Relaxed point defects in TaSbO4 (Pnna)

Each is one defect in a periodic cell, named by the atoms that it adds and removes. Nearby atoms may have rearranged, and its site needn't be the most stable one. Unless it was free, the lattice is the bulk crystal's, which may come from another functional.

O in place of one Sb atom (O65Sb15Ta16, charge -5), loosely relaxed in r2SCAN:
96
Lattice="11.1187 0 0 5.5593 0 -9.9398 0 11.8865 0" pbc="T T T"
O 10.21 2.452 -9.9
O 14.69 9.48 -9.909
O 15.828 2.501 -9.827
O 11.548 4.841 -9.475
O 13.413 7.043 -9.539
O 7.864 7.059 -9.536
O 5.985 4.829 -9.394
Sb 15.261 5.903 -8.921
Sb 9.614 6.037 -8.94
Ta 11.768 2.951 -8.691
Ta 13.216 8.901 -8.651
Ta 7.642 9.022 -8.634
Ta 6.388 2.773 -8.535
Sb 15.287 0.026 -8.379
Sb 9.309 0.149 -8.237
O 11.777 1.105 -8.074
O 5.802 1.068 -7.991
O 8.097 1.801 -7.859
O 7.917 10.672 -7.776
O 13.339 10.656 -7.799
O 9.199 8.172 -7.595
O 13.163 3.542 -7.515
O 14.709 8.179 -7.534
O 10.354 3.49 -7.377
O 11.965 8.145 -7.386
O 6.371 8.286 -7.435
O 4.825 3.45 -7.341
O 7.441 3.921 -7.229
O 10.711 10.582 -7.182
O 4.884 10.627 -7.097
O 14.33 1.067 -6.935
Sb 12.29 11.86 -6.554
O 9.688 0.866 -6.431
Ta 8.951 2.717 -6.284
Ta 4.875 8.926 -6.273
Ta 10.419 8.897 -6.289
Ta 14.555 2.91 -6.196
Sb 7.08 5.722 -6.086
Sb 12.44 5.962 -5.97
O 4.992 7.036 -5.459
O 3.184 4.775 -5.399
O 8.78 4.774 -5.362
O 10.631 7.011 -5.416
O 7.406 2.284 -5.069
O 12.916 2.371 -5.08
O 9.111 9.436 -5.025
O 11.868 9.44 -4.972
O 3.526 9.465 -4.984
O 6.299 9.423 -4.932
O 4.573 2.271 -4.753
O 10.102 2.488 -4.676
O 5.99 4.737 -4.682
O 11.529 4.829 -4.571
O 7.892 7.007 -4.49
O 13.379 7.032 -4.541
Sb 4.141 5.959 -4.084
Sb 9.684 5.913 -3.987
Ta 7.647 8.851 -3.765
Ta 6.261 2.993 -3.748
Ta 11.736 3.01 -3.747
Ta 2.105 8.932 -3.74
Sb 9.76 0.036 -3.463
Sb 4.277 0.11 -3.519
O 6.03 1.116 -2.873
O 11.573 1.141 -2.868
O 2.3 10.764 -2.933
O 7.902 10.754 -2.926
O 7.59 3.594 -2.58
O 2.029 3.654 -2.598
O 3.658 8.3 -2.583
O 4.798 3.613 -2.476
O 9.222 8.346 -2.537
O 10.38 3.683 -2.379
O 6.443 8.282 -2.391
O 11.993 8.313 -2.38
O 3.257 1.148 -2.127
O 8.821 1.133 -2.065
O 5.145 10.78 -2.069
O 10.683 10.788 -2.024
Sb 1.426 0.001 -1.526
Sb 6.988 11.846 -1.503
Ta 3.422 3.025 -1.285
Ta 4.875 8.939 -1.254
Ta 9.057 2.988 -1.189
Ta 10.454 8.917 -1.223
Sb 1.313 5.879 -0.907
Sb 6.89 5.929 -0.942
O 3.183 4.845 -0.427
O 8.753 4.844 -0.433
O 5.056 7.08 -0.398
O 1.793 2.467 -0.254
O 10.633 7.079 -0.342
O 7.429 2.439 -0.173
O 3.549 9.491 -0.046
O 6.356 9.475 -0.005
O 0.804 9.579 0

O in place of one Sb atom (O65Sb15Ta16, charge -2, atomic moments summing to 0.8 μB), loosely relaxed in r2SCAN:
96
Lattice="11.1187 0 0 5.5593 0 -9.9398 0 11.8865 0" pbc="T T T"
O 6.257 9.519 -9.86
O 11.81 9.441 -9.848
O 10.181 2.404 -9.748
O 15.747 2.392 -9.736
O 11.562 4.805 -9.497
O 6.04 4.85 -9.496
O 7.842 7.063 -9.544
O 13.365 7.052 -9.538
Sb 9.595 6.025 -8.977
Sb 15.111 6.128 -8.889
Ta 6.257 3.094 -8.761
Ta 11.811 2.976 -8.666
Ta 13.183 8.942 -8.673
Ta 7.648 9.031 -8.667
Sb 15.26 11.849 -8.456
Sb 9.711 11.825 -8.425
O 8.059 10.726 -8
O 5.931 1.096 -7.898
O 11.757 1.119 -7.91
O 13.428 10.73 -7.859
O 14.824 8.125 -7.687
O 9.298 8.244 -7.667
O 7.677 3.452 -7.557
O 13.273 3.521 -7.564
O 4.926 3.502 -7.287
O 10.504 3.578 -7.272
O 12.07 8.24 -7.281
O 6.506 8.266 -7.305
O 4.933 10.591 -7.199
O 10.729 10.703 -7.065
O 9.185 1.146 -6.994
O 14.409 1.06 -6.96
O 6.643 0.692 -6.823
Sb 12.575 0.072 -6.459
Ta 4.891 8.949 -6.301
Ta 10.412 8.929 -6.271
Ta 9.055 2.852 -6.225
Ta 3.488 2.986 -6.172
Sb 6.871 5.936 -5.962
Sb 12.379 5.972 -5.961
O 3.192 4.786 -5.391
O 8.735 4.827 -5.44
O 5.035 7.011 -5.432
O 10.606 7.028 -5.418
O 12.952 2.352 -5.125
O 3.443 9.424 -5.131
O 9.038 9.436 -5.093
O 7.479 2.431 -5.022
O 6.208 9.45 -4.876
O 11.799 9.456 -4.882
O 4.611 2.328 -4.728
O 10.177 2.319 -4.71
O 7.813 7.056 -4.566
O 5.976 4.81 -4.535
O 11.513 4.81 -4.541
O 13.357 7.025 -4.547
Sb 4.058 6.002 -4.011
Sb 9.584 5.952 -4.033
Ta 6.271 3.023 -3.741
Ta 11.806 3.024 -3.735
Ta 2.094 8.961 -3.743
Ta 7.63 8.976 -3.742
Sb 4.344 0.095 -3.487
Sb 9.857 0.114 -3.497
O 6.079 1.131 -2.865
O 11.646 1.118 -2.89
O 2.363 10.753 -2.947
O 7.915 10.778 -2.949
O 3.743 8.266 -2.722
O 2.077 3.545 -2.57
O 9.269 8.323 -2.649
O 7.609 3.593 -2.512
O 4.855 3.58 -2.353
O 10.418 3.553 -2.354
O 6.523 8.283 -2.338
O 12.066 8.304 -2.314
O 3.313 1.114 -2.071
O 8.856 1.138 -2.074
O 5.172 10.757 -2.07
O 10.702 10.788 -2.058
Sb 1.526 0.028 -1.517
Sb 7.097 0.044 -1.5
Ta 4.875 8.93 -1.324
Ta 10.427 8.984 -1.29
Ta 3.484 3.022 -1.204
Ta 9.016 3.052 -1.174
Sb 6.841 5.91 -0.993
Sb 1.269 6.042 -0.988
O 5.044 7.034 -0.463
O 3.173 4.824 -0.438
O 8.747 4.854 -0.422
O 10.598 7.091 -0.391
O 1.828 2.325 -0.164
O 7.408 2.343 -0.163
O 3.477 9.415 -0.181
O 9.046 9.5 -0.07

O in place of one Sb atom (O65Sb15Ta16, charge -4, atomic moments summing to 0.8 μB), loosely relaxed in r2SCAN:
96
Lattice="11.1187 0 0 5.5593 0 -9.9398 0 11.8865 0" pbc="T T T"
O 10.186 2.388 -9.899
O 15.799 2.455 -9.778
O 11.528 4.806 -9.499
O 13.401 7.023 -9.535
O 7.862 7.062 -9.531
O 5.973 4.808 -9.41
Sb 15.251 5.896 -8.926
Sb 9.612 6.03 -8.942
Ta 11.736 2.959 -8.71
Ta 13.223 8.893 -8.673
Ta 7.66 9.013 -8.672
Ta 6.403 2.783 -8.554
Sb 15.363 0.048 -8.419
Sb 9.389 0.166 -7.99
O 5.86 1.078 -7.959
O 11.592 1.052 -8.038
O 8.208 1.839 -7.919
O 13.351 10.664 -7.853
O 7.953 10.721 -7.85
O 9.222 8.204 -7.606
O 14.74 8.179 -7.562
O 13.132 3.49 -7.522
O 10.353 3.493 -7.369
O 11.982 8.182 -7.374
O 6.427 8.328 -7.408
O 4.818 3.437 -7.346
O 7.432 3.907 -7.254
O 10.69 10.626 -7.171
O 4.903 10.642 -7.108
O 14.311 1.064 -6.992
Sb 12.42 11.866 -6.564
Ta 4.874 8.947 -6.288
Ta 10.425 8.887 -6.272
O 9.58 0.885 -6.223
Ta 8.931 2.792 -6.246
Ta 14.556 2.923 -6.194
Sb 7.02 5.791 -6.06
Sb 12.432 5.952 -5.969
O 5.03 7.031 -5.466
O 3.177 4.784 -5.427
O 8.758 4.802 -5.387
O 10.619 7.024 -5.409
O 7.37 2.327 -5.086
O 12.902 2.357 -5.09
O 9.108 9.45 -5.031
O 3.525 9.471 -5.013
O 11.871 9.467 -4.979
O 6.288 9.438 -4.923
O 4.557 2.283 -4.754
O 5.979 4.759 -4.65
O 10.08 2.601 -4.641
O 13.39 7.046 -4.577
O 11.539 4.854 -4.541
O 7.875 7.021 -4.524
Sb 4.135 5.967 -4.089
Sb 9.659 5.921 -3.995
Ta 7.639 8.876 -3.765
Ta 6.247 2.999 -3.73
Ta 11.743 3.014 -3.741
Ta 2.106 8.932 -3.749
Sb 9.761 0.015 -3.452
Sb 4.278 0.088 -3.516
O 6.033 1.115 -2.875
O 11.58 1.133 -2.883
O 7.904 10.744 -2.914
O 2.318 10.761 -2.944
O 7.598 3.56 -2.564
O 2.056 3.662 -2.614
O 3.671 8.296 -2.614
O 9.233 8.314 -2.572
O 4.802 3.619 -2.452
O 6.458 8.262 -2.393
O 12.002 8.301 -2.399
O 10.422 3.647 -2.306
O 3.255 1.138 -2.13
O 5.147 10.769 -2.077
O 8.822 1.112 -2.041
O 10.695 10.768 -2.032
Sb 1.442 0.007 -1.536
Sb 6.996 11.866 -1.493
Ta 3.413 3.015 -1.283
Ta 4.884 8.929 -1.276
Ta 9.06 2.973 -1.168
Ta 10.449 8.899 -1.25
Sb 6.881 5.921 -0.956
Sb 1.306 5.866 -0.912
O 3.169 4.821 -0.396
O 8.73 4.815 -0.415
O 5.05 7.055 -0.419
O 10.626 7.057 -0.36
O 1.759 2.452 -0.291
O 7.413 2.378 -0.143
O 3.56 9.497 -0.072
O 6.352 9.45 -0.01
O 0.798 9.54 -0.004
O 9.124 9.462 -0.007

Ta in place of one O atom (O63Sb16Ta17, charge +1, atomic moments summing to 1.4 μB), loosely relaxed in r2SCAN:
96
Lattice="11.1187 0 0 5.5593 0 -9.9398 0 11.8865 0" pbc="T T T"
O 13.095 2.298 -9.882
O 11.88 9.493 -9.925
O 14.672 9.632 -9.937
O 7.598 2.397 -9.841
O 11.598 4.802 -9.503
O 6.295 4.896 -9.461
O 13.369 7.106 -9.535
O 7.771 7.047 -9.439
Sb 9.838 5.926 -8.985
Ta 13.214 8.883 -8.817
Ta 7.767 9.064 -8.807
Ta 6.255 2.995 -8.684
Ta 11.781 2.912 -8.642
Ta 5.862 6.889 -8.527
Sb 9.754 0.078 -8.422
Sb 15.237 11.848 -8.398
Sb 14.681 5.46 -8.202
O 11.529 1.072 -7.87
O 7.86 10.787 -7.85
O 5.968 1.174 -7.846
O 15.316 8.117 -7.761
O 13.508 10.66 -7.764
O 4.486 3.628 -7.627
O 10.159 3.567 -7.629
O 9.164 8.422 -7.498
O 12.075 8.273 -7.359
O 7.372 3.531 -7.251
O 12.917 3.414 -7.236
O 5.184 10.711 -7.116
O 10.691 10.744 -7.087
O 8.786 1.137 -6.999
O 14.374 1.061 -6.942
Sb 6.97 0.078 -6.476
Sb 12.425 11.702 -6.405
Ta 8.994 3.072 -6.194
Ta 10.5 8.863 -6.239
Ta 4.942 8.958 -6.193
Ta 3.425 2.829 -6.096
Sb 12.505 5.861 -5.951
Sb 6.754 6.189 -5.983
O 3.234 4.791 -5.371
O 8.907 4.85 -5.421
O 10.636 7.129 -5.323
O 5.071 7.141 -5.175
O 6.554 9.461 -5.229
O 4.908 2.39 -5.059
O 3.604 9.531 -5.062
O 12.028 9.685 -5.125
O 10.421 2.454 -5.016
O 9.293 9.582 -4.91
O 7.65 2.393 -4.84
O 13.223 2.404 -4.734
O 7.89 7.102 -4.574
O 13.42 7.093 -4.636
O 5.981 4.881 -4.48
O 11.61 4.869 -4.377
Sb 9.689 5.965 -3.978
Sb 4.15 5.859 -3.921
Ta 13.182 8.888 -3.803
Ta 7.78 8.966 -3.789
Ta 6.284 3.025 -3.69
Ta 11.721 2.998 -3.672
Sb 9.697 0.069 -3.484
Sb 4.132 11.873 -3.447
O 7.857 10.82 -2.977
O 5.98 1.178 -2.874
O 11.511 1.163 -2.873
O 2.324 10.767 -2.938
O 4.628 3.539 -2.605
O 3.606 8.33 -2.635
O 11.88 8.427 -2.57
O 10.192 3.581 -2.523
O 9.145 8.319 -2.527
O 6.406 8.398 -2.548
O 7.433 3.657 -2.311
O 1.815 3.713 -2.196
O 3.191 1.142 -2.098
O 8.738 1.152 -2.053
O 5.09 10.768 -2.074
O 10.634 10.815 -2.108
Sb 6.935 0.032 -1.527
Sb 1.281 11.79 -1.514
Ta 4.924 8.833 -1.385
Ta 3.493 2.865 -1.242
Ta 9.002 2.965 -1.16
Sb 1.603 5.621 -1.189
Ta 10.428 8.908 -1.227
Sb 7.102 5.844 -0.969
O 3.355 4.826 -0.468
O 5.067 7.058 -0.509
O 10.694 7.244 -0.398
O 8.734 4.737 -0.231
O 3.559 9.468 -0.118
O 0.822 9.689 -0.078
O 4.788 2.286 -0.026
O 10.376 2.392 -0.013

Ta in place of one O atom (O63Sb16Ta17, charge +3), relaxed in r2SCAN:
96
Lattice="11.1187 0 0 5.5593 0 -9.9398 0 11.8865 0" pbc="T T T"
O 10.061 2.37 -9.775
O 11.781 9.491 -9.849
O 15.589 2.372 -9.743
O 6.049 4.689 -9.691
O 11.497 4.831 -9.609
O 13.349 7.115 -9.587
O 7.822 7.001 -9.516
O 6.302 9.867 -9.518
Sb 14.752 0.43 -9.104
Sb 9.722 5.851 -9.027
Sb 15.047 6.162 -8.945
O 6.683 1.303 -8.775
Ta 11.828 3.031 -8.799
Ta 13.171 9.013 -8.672
Ta 6.116 3.154 -8.591
Ta 7.824 8.767 -8.624
Sb 9.908 0.033 -8.46
Ta 6.184 11.399 -8.256
O 11.674 1.152 -7.953
O 8.095 10.708 -7.875
O 13.426 10.77 -7.893
O 7.705 3.584 -7.651
O 13.241 3.567 -7.691
O 14.808 8.151 -7.658
O 9.314 8.285 -7.568
O 10.492 3.658 -7.413
O 4.927 3.536 -7.266
O 6.505 8.298 -7.288
O 12.072 8.321 -7.264
O 14.347 1.205 -7.169
O 9.035 1.166 -7.025
O 4.999 10.668 -7.017
O 10.74 10.788 -6.978
Sb 12.646 0.073 -6.498
Ta 9.125 3.108 -6.286
Ta 4.814 8.893 -6.253
Ta 14.474 2.969 -6.167
Ta 10.515 8.989 -6.148
Sb 12.383 5.988 -5.954
Sb 6.876 6.057 -5.983
Sb 7.595 0.195 -5.88
O 3.169 4.827 -5.467
O 8.772 4.827 -5.416
O 5.06 7.038 -5.418
O 10.614 7.058 -5.38
O 7.421 2.256 -5.317
O 12.964 2.395 -5.122
O 3.462 9.434 -5.077
O 9.062 9.442 -5.011
O 4.605 2.387 -4.843
O 10.185 2.419 -4.826
O 6.236 9.447 -4.828
O 11.828 9.454 -4.792
O 5.993 4.787 -4.673
O 11.581 4.817 -4.507
O 13.364 7.032 -4.513
O 7.837 7.061 -4.504
Sb 4.054 5.978 -4.039
Sb 9.626 5.997 -3.981
Ta 6.307 3.007 -3.919
Ta 11.745 2.998 -3.715
Ta 7.625 8.968 -3.695
Sb 4.337 0.041 -3.569
Ta 2.141 8.902 -3.646
Sb 9.792 11.861 -3.486
O 6.135 1.13 -3.094
O 11.643 1.112 -2.978
O 2.422 10.767 -2.993
O 7.715 3.567 -2.778
O 8.001 10.726 -2.819
O 3.767 8.203 -2.705
O 9.328 8.309 -2.573
O 5.02 3.634 -2.458
O 1.993 3.37 -2.367
O 10.432 3.601 -2.383
O 6.559 8.214 -2.254
O 5.114 10.697 -2.185
O 3.411 1.16 -2.141
O 8.846 1.163 -2.131
O 12.159 8.434 -2.13
O 10.775 10.795 -1.965
Sb 1.506 11.881 -1.646
Sb 7.103 0.173 -1.495
Ta 3.676 3.027 -1.413
Ta 8.962 3.167 -1.298
Ta 4.872 8.987 -1.315
Ta 10.417 8.961 -1.234
Sb 6.784 6.129 -1.128
Sb 1.326 5.973 -1.027
O 3.196 4.763 -0.509
O 8.759 4.903 -0.515
O 5.034 7.045 -0.479
O 7.275 2.452 -0.375
O 10.681 7.146 -0.317
O 3.432 9.416 -0.181
O 9.079 9.542 -0.027

Ta in place of one O atom (O63Sb16Ta17, charge +5), loosely relaxed in r2SCAN:
96
Lattice="11.1187 0 0 5.5593 0 -9.9398 0 11.8865 0" pbc="T T T"
O 11.863 9.481 -9.939
O 14.697 9.703 -9.857
O 10.174 2.381 -9.843
O 6.4 9.898 -9.716
O 11.555 4.794 -9.637
O 13.409 7.107 -9.638
O 5.995 4.825 -9.52
O 7.812 6.991 -9.503
Sb 9.794 5.813 -9.043
Sb 15.133 6.03 -9.009
Sb 14.594 0.06 -8.692
Ta 11.865 3.011 -8.746
Ta 7.932 8.757 -8.735
Ta 13.174 8.88 -8.714
Ta 6.047 3.105 -8.597
Sb 9.949 0.031 -8.502
O 6.341 1.103 -8.477
Ta 6.338 11.163 -8.171
O 8.256 10.725 -8.024
O 13.211 10.792 -7.878
O 11.636 1.194 -7.832
O 7.682 3.475 -7.698
O 13.191 3.621 -7.568
O 14.768 8.255 -7.59
O 10.443 3.686 -7.462
O 9.268 8.231 -7.542
O 12.007 8.307 -7.352
O 6.473 8.936 -7.395
O 4.826 3.513 -7.336
O 4.7 10.866 -7.267
O 9.011 1.129 -7.055
O 14.218 1.15 -7.032
O 10.707 10.79 -6.967
Sb 12.433 0.068 -6.324
Ta 9.124 3.054 -6.322
Ta 4.799 8.953 -6.229
Ta 14.437 2.962 -6.098
Ta 10.512 8.955 -6.143
Sb 6.996 6.001 -5.983
Sb 12.452 5.982 -5.961
Sb 7.669 0.146 -5.791
O 5.091 7.118 -5.503
O 3.182 4.829 -5.404
O 8.754 4.806 -5.428
O 10.654 7.068 -5.381
O 7.412 2.202 -5.301
O 12.955 2.383 -5.05
O 3.484 9.598 -5.071
O 9.065 9.465 -5.035
O 4.623 2.366 -4.856
O 10.213 2.4 -4.893
O 11.866 9.505 -4.869
O 6.234 9.524 -4.83
O 6.035 4.786 -4.735
O 13.42 7.09 -4.551
O 11.581 4.844 -4.524
O 7.875 7.062 -4.528
Sb 4.114 6.062 -4.069
Sb 9.712 5.942 -3.985
Ta 6.305 3.005 -3.914
Ta 11.722 3.021 -3.668
Ta 2.134 8.944 -3.651
Ta 7.639 8.935 -3.745
Sb 4.275 0.024 -3.55
Sb 9.826 11.871 -3.468
O 6.106 1.123 -3.048
O 11.597 1.146 -2.944
O 7.974 10.72 -2.872
O 2.406 10.793 -2.916
O 3.78 8.277 -2.753
O 7.622 3.524 -2.684
O 4.937 3.688 -2.545
O 10.305 3.696 -2.537
O 9.285 8.397 -2.506
O 1.919 3.384 -2.286
O 6.539 8.175 -2.344
O 12.11 8.445 -2.21
O 5.202 10.742 -2.151
O 8.837 1.133 -2.128
O 3.389 1.183 -2.138
O 10.782 10.826 -1.962
Sb 1.46 0.041 -1.581
Sb 7.02 0.047 -1.598
Ta 3.678 3.026 -1.427
Ta 4.959 8.92 -1.362
Ta 9.005 3.033 -1.294
Sb 6.867 6.022 -1.151
Ta 10.435 8.996 -1.195
Sb 1.324 5.922 -0.988
O 3.183 4.739 -0.474
O 8.762 4.847 -0.513
O 5.078 7.01 -0.525
O 10.681 7.175 -0.323
O 3.51 9.39 -0.21
O 7.505 2.344 -0.137
O 10.376 2.465 -0.082

Ta in place of one O atom (O63Sb16Ta17, charge -1), loosely relaxed in r2SCAN:
96
Lattice="11.1187 0 0 5.5593 0 -9.9398 0 11.8865 0" pbc="T T T"
O 6.309 9.477 -9.922
O 11.847 9.471 -9.902
O 10.173 2.355 -9.669
O 15.736 2.532 -9.731
O 6.083 4.782 -9.576
O 13.368 7.035 -9.569
O 11.555 4.798 -9.507
O 7.857 7.045 -9.526
Sb 9.614 6.034 -8.961
Sb 15.114 6.094 -8.957
Ta 6.872 0.511 -8.94
Sb 15.412 0.203 -8.806
Ta 11.863 3.018 -8.713
Ta 13.171 8.946 -8.656
Ta 7.652 8.963 -8.695
Ta 6.218 3.115 -8.482
Sb 9.958 0.103 -8.388
O 7.871 10.801 -7.954
O 11.709 1.092 -7.872
O 14.793 8.082 -7.704
O 13.288 10.588 -7.731
O 13.305 3.483 -7.586
O 9.225 8.275 -7.619
O 7.787 3.594 -7.509
O 11.965 8.159 -7.376
O 4.914 10.583 -7.403
O 6.483 8.2 -7.335
O 10.573 3.58 -7.243
O 4.944 3.466 -7.126
O 10.662 10.721 -7.027
O 9.073 1.141 -6.874
O 14.357 1.066 -6.81
Ta 4.839 9.031 -6.414
Sb 12.654 11.875 -6.388
Ta 10.432 8.917 -6.263
Sb 7.161 0.454 -6.208
Ta 3.412 2.876 -6.09
Ta 9.135 3.118 -6.149
Sb 6.764 6.082 -5.987
Sb 12.388 5.906 -5.931
O 3.145 4.782 -5.366
O 5.025 7.021 -5.446
O 10.598 7.039 -5.376
O 8.796 4.826 -5.317
O 7.373 2.327 -5.173
O 3.48 9.462 -5.171
O 12.926 2.435 -5.017
O 6.231 9.46 -4.97
O 9.073 9.454 -5.041
O 11.863 9.468 -4.99
O 4.603 2.279 -4.687
O 10.14 2.367 -4.667
O 5.943 4.812 -4.552
O 13.389 7.038 -4.596
O 7.799 7.075 -4.568
O 11.538 4.836 -4.447
Sb 4.057 5.978 -4.026
Sb 9.596 6.056 -3.935
Ta 13.227 8.911 -3.787
Ta 7.592 8.985 -3.78
Ta 6.224 3.059 -3.709
Ta 11.746 3.032 -3.642
Sb 4.351 0.109 -3.485
Sb 9.767 0.062 -3.526
O 2.353 10.756 -3.076
O 6.124 1.123 -2.899
O 11.586 1.103 -2.891
O 7.937 10.759 -2.906
O 3.71 8.313 -2.694
O 9.225 8.266 -2.657
O 7.636 3.582 -2.609
O 1.975 3.529 -2.374
O 10.369 3.648 -2.352
O 6.475 8.298 -2.381
O 12.021 8.334 -2.421
O 4.853 3.5 -2.335
O 10.728 10.722 -2.151
O 3.326 1.134 -2.102
O 8.857 1.13 -2.062
O 5.152 10.775 -2.054
Sb 1.396 11.729 -1.654
Sb 7.087 0.045 -1.473
Ta 10.394 8.876 -1.297
Ta 4.879 8.958 -1.306
Ta 3.451 2.927 -1.164
Ta 9.016 3.046 -1.187
Sb 1.386 5.887 -1.004
Sb 6.831 5.95 -1.014
O 8.678 4.848 -0.461
O 3.204 4.801 -0.416
O 5.041 7.051 -0.447
O 10.598 7.056 -0.442
O 7.365 2.355 -0.216
O 3.506 9.453 -0.105
O 9.065 9.475 -0.086
O 1.898 2.126 -0.029

Ta in place of one O atom (O63Sb16Ta17, charge -3), loosely relaxed in r2SCAN:
96
Lattice="11.1187 0 0 5.5593 0 -9.9398 0 11.8865 0" pbc="T T T"
O 10.312 2.289 -9.786
O 7.609 2.067 -9.736
O 11.586 4.774 -9.565
O 6.085 4.768 -9.463
O 7.903 7.024 -9.519
O 13.406 7.003 -9.512
Sb 10.379 11.782 -9.054
Sb 9.705 6.034 -8.972
Sb 15.144 6.078 -8.95
Sb 15.988 0.312 -8.71
Ta 11.837 3.015 -8.684
Ta 7.643 8.939 -8.705
Ta 13.245 8.986 -8.699
Ta 5.979 3.025 -8.634
Ta 7.865 0.79 -8.159
O 7.72 10.755 -8.116
O 11.701 1.12 -7.921
O 13.301 10.675 -7.853
O 9.155 8.236 -7.558
O 14.79 8.198 -7.642
O 11.954 8.208 -7.464
O 7.506 2.935 -7.44
O 13.141 3.543 -7.426
O 10.385 3.619 -7.388
O 4.758 3.49 -7.295
O 6.444 8.156 -7.349
O 5.018 10.703 -7.254
O 10.644 10.653 -7.313
O 9.179 1.166 -6.818
O 14.214 1.123 -6.639
Sb 12.562 11.861 -6.461
Ta 10.453 8.971 -6.367
Ta 4.86 9.101 -6.371
Ta 9.111 3.011 -6.128
Sb 6.704 6.134 -6.067
Ta 14.43 2.904 -6.025
Sb 12.409 5.943 -5.941
Sb 6.768 0.33 -5.524
O 8.758 4.793 -5.416
O 3.166 4.856 -5.353
O 5.036 7.107 -5.415
O 10.629 7.073 -5.439
O 3.532 9.528 -5.088
O 11.887 9.509 -5.084
O 6.356 9.577 -5.062
O 9.148 9.62 -5.039
O 7.372 2.349 -4.927
O 12.939 2.545 -4.837
O 7.816 7.128 -4.769
O 4.603 2.412 -4.674
O 10.203 2.383 -4.739
O 13.416 7.106 -4.643
O 5.954 4.882 -4.532
O 11.526 4.882 -4.455
Sb 9.717 5.926 -4.039
Sb 4.011 6.084 -4.006
Sb 9.237 11.828 -4.049
Ta 7.635 8.867 -3.832
Ta 13.175 9.016 -3.78
Ta 6.14 3.174 -3.634
Sb 4.326 0.165 -3.502
Ta 11.698 2.933 -3.458
O 2.224 10.732 -2.96
O 7.91 10.663 -2.919
O 5.999 1.235 -2.717
O 9.17 8.203 -2.698
O 3.638 8.321 -2.662
O 11.651 1.238 -2.636
O 6.387 8.254 -2.554
O 10.198 3.804 -2.519
O 11.954 8.204 -2.541
O 7.488 3.755 -2.43
O 8.73 1.237 -2.331
O 4.743 3.67 -2.317
O 1.872 3.602 -2.181
O 5.211 10.747 -2.133
O 3.385 1.214 -2.031
O 10.709 10.634 -2.05
Sb 6.982 11.829 -1.457
Ta 8.949 2.891 -1.353
Ta 10.403 8.859 -1.382
Sb 1.19 11.679 -1.421
Ta 4.887 8.873 -1.338
Ta 3.433 2.903 -1.148
Sb 1.387 5.886 -0.956
Sb 7.011 5.85 -1.02
O 5.045 7.038 -0.513
O 10.632 6.976 -0.462
O 8.742 4.8 -0.395
O 3.194 4.75 -0.255
O 10.406 2.428 -0.187
O 7.531 2.376 -0.071
O 0.791 9.306 -0.07
O 6.398 9.415 -0.11
O 9.099 9.362 -0.111
O 3.613 9.465 -0.049

Ta in place of one O atom (O63Sb16Ta17, charge +2, atomic moments summing to 0.6 μB), loosely relaxed in r2SCAN:
96
Lattice="11.1187 0 0 5.5593 0 -9.9398 0 11.8865 0" pbc="T T T"
O 15.584 2.408 -9.757
O 11.793 9.492 -9.847
O 10.073 2.369 -9.748
O 6.059 4.673 -9.632
O 11.5 4.829 -9.585
O 13.346 7.106 -9.563
O 6.291 9.776 -9.592
O 7.833 6.997 -9.519
O 6.917 1.376 -9.129
Sb 14.821 0.516 -9.047
Sb 9.717 5.875 -9.01
Sb 15.051 6.178 -8.911
Ta 11.828 3.02 -8.779
Ta 13.18 9.024 -8.662
Ta 6.159 3.089 -8.603
Ta 7.787 8.788 -8.631
Ta 6.242 11.532 -8.474
Sb 9.886 0.033 -8.438
O 11.664 1.143 -7.937
O 8.067 10.691 -7.883
O 13.433 10.738 -7.83
O 13.251 3.542 -7.671
O 14.823 8.135 -7.684
O 7.708 3.536 -7.622
O 9.3 8.278 -7.566
O 10.503 3.653 -7.386
O 4.941 3.422 -7.253
O 6.53 8.182 -7.274
O 12.062 8.296 -7.279
O 5.168 10.587 -7.174
O 14.31 1.184 -7.057
O 9.029 1.156 -6.981
O 10.725 10.767 -6.994
Sb 12.626 0.058 -6.47
Ta 9.132 3.115 -6.254
Ta 4.844 8.943 -6.3
Ta 14.495 2.964 -6.152
Ta 10.502 8.97 -6.172
Sb 7.425 0.284 -5.969
Sb 6.838 6.103 -6.014
Sb 12.384 5.968 -5.945
O 3.175 4.836 -5.465
O 8.8 4.826 -5.406
O 5.056 7.043 -5.439
O 10.618 7.056 -5.371
O 7.419 2.3 -5.259
O 12.971 2.428 -5.067
O 3.478 9.456 -5.126
O 9.09 9.454 -4.982
O 4.599 2.39 -4.784
O 10.185 2.422 -4.796
O 6.242 9.427 -4.846
O 11.85 9.465 -4.841
O 5.972 4.811 -4.648
O 11.588 4.827 -4.472
O 13.378 7.044 -4.542
O 7.833 7.074 -4.534
Sb 4.067 5.994 -4.044
Sb 9.619 6.005 -3.975
Ta 6.28 3.042 -3.882
Ta 11.747 2.993 -3.69
Ta 2.147 8.906 -3.689
Ta 7.631 8.968 -3.702
Sb 4.345 0.062 -3.531
Sb 9.717 11.865 -3.521
O 11.608 1.108 -2.965
O 6.123 1.169 -3.014
O 2.427 10.775 -3.045
O 7.984 10.743 -2.826
O 7.686 3.627 -2.744
O 3.78 8.234 -2.726
O 9.31 8.278 -2.57
O 4.977 3.65 -2.42
O 10.413 3.641 -2.373
O 1.959 3.369 -2.306
O 6.56 8.227 -2.262
O 12.151 8.424 -2.191
O 3.388 1.154 -2.109
O 8.832 1.179 -2.126
O 5.114 10.716 -2.15
O 10.739 10.753 -2.063
Sb 1.445 11.817 -1.679
Sb 7.115 0.19 -1.454
Ta 3.649 3.006 -1.373
Ta 8.949 3.191 -1.3
Ta 4.882 8.984 -1.315
Ta 10.421 8.94 -1.239
Sb 6.796 6.109 -1.097
Sb 1.33 5.932 -0.999
O 3.184 4.75 -0.463
O 8.74 4.91 -0.488
O 5.034 7.041 -0.477
O 7.268 2.45 -0.366
O 10.678 7.121 -0.321
O 3.448 9.394 -0.167
O 9.072 9.517 -0.05
